Relaxed structures: P4/mbm Hf3Si2(111) on R-3m Ti5Al2C3(0001)

2 cells of Hf3Si2(111) on 15 of Ti5Al2C3(0001), with [01-1] along [41-50]; the film is strained by +3.4% and −3.0% in the plane and −0.1% along its normal. The learned potential PET-MAD placed the film on the substrate, for up to three pairs of terminations. DFT then relaxed up to 6 Å on each side of the interface, with the rest of the substrate held and the rest of the film rigid, and the same atoms of each slab alone.

The strained slab of P4/mbm Hf3Si2(111) alone (48 Hf and 32 Si atoms), relaxed in r2SCAN+rVV10:
80
Lattice="-1.5305 7.9526 0 -15.3047 0 0 0 0 25.6" pbc="T T F"
Si -12.318 5.662 7.321
Si -4.665 5.662 7.321
Hf -14.388 7.373 7.313
Hf -6.734 7.373 7.313
Hf -10.026 0.33 8.134
Hf -2.374 0.329 8.134
Hf -11.961 3 8.219
Hf -4.308 3 8.219
Hf -14.603 4.394 8.161
Hf -6.95 4.394 8.161
Hf -9.74 5.744 8.2
Hf -2.087 5.744 8.2
Si -9.272 3.021 8.637
Si -1.62 3.021 8.637
Hf -14.893 1.251 9.183
Hf -7.241 1.251 9.183
Si -12.293 0.664 9.591
Si -4.641 0.664 9.59
Si -15.35 6.636 9.648
Si -7.698 6.636 9.647
Hf -12.733 6.062 10.055
Hf -5.081 6.062 10.055
Si -10.728 4.276 10.3
Si -3.076 4.276 10.3
Hf -10.257 1.61 11.005
Hf -2.604 1.61 11.005
Hf -13.034 2.969 11.05
Hf -5.382 2.969 11.05
Hf -15.792 4.311 11.021
Hf -8.139 4.311 11.021
Hf -9.97 6.944 11.063
Hf -2.318 6.944 11.064
Si -15.31 1.633 11.788
Si -7.658 1.633 11.788
Hf -14.852 7.835 12.089
Hf -7.199 7.835 12.089
Si -13.761 5.262 12.514
Si -6.108 5.262 12.514
Si -12.248 7.251 12.505
Si -4.596 7.251 12.505
Hf -11.168 4.689 12.949
Hf -3.515 4.689 12.949
Si -9.163 2.924 13.199
Si -1.511 2.924 13.199
Hf -8.68 0.231 13.983
Hf -1.027 0.231 13.983
Hf -11.437 1.586 13.952
Hf -3.785 1.586 13.952
Hf -14.202 2.94 13.972
Hf -6.55 2.94 13.972
Hf -16.025 5.565 13.952
Hf -8.373 5.565 13.952
Si -13.713 0.251 14.729
Si -6.061 0.251 14.729
Hf -13.235 6.435 14.955
Hf -5.583 6.435 14.955
Si -12.152 3.861 15.426
Si -4.5 3.861 15.426
Si -10.622 5.866 15.42
Si -2.969 5.866 15.42
Hf -9.498 3.255 15.794
Hf -1.846 3.255 15.794
Si -15.135 1.46 16.323
Si -7.483 1.46 16.323
Hf -12.478 1.547 16.879
Hf -4.826 1.547 16.879
Hf -16.209 6.678 16.889
Hf -8.557 6.678 16.889
Hf -9.822 0.19 16.992
Hf -2.17 0.19 16.992
Hf -14.413 4.157 16.957
Hf -6.761 4.157 16.957
Si -13.603 6.779 17.673
Si -5.951 6.779 17.673
Hf -11.58 5.011 17.798
Hf -3.928 5.011 17.798
Si -10.484 2.577 18.316
Si -2.832 2.577 18.316
Si -9.058 4.416 18.332
Si -1.405 4.416 18.332
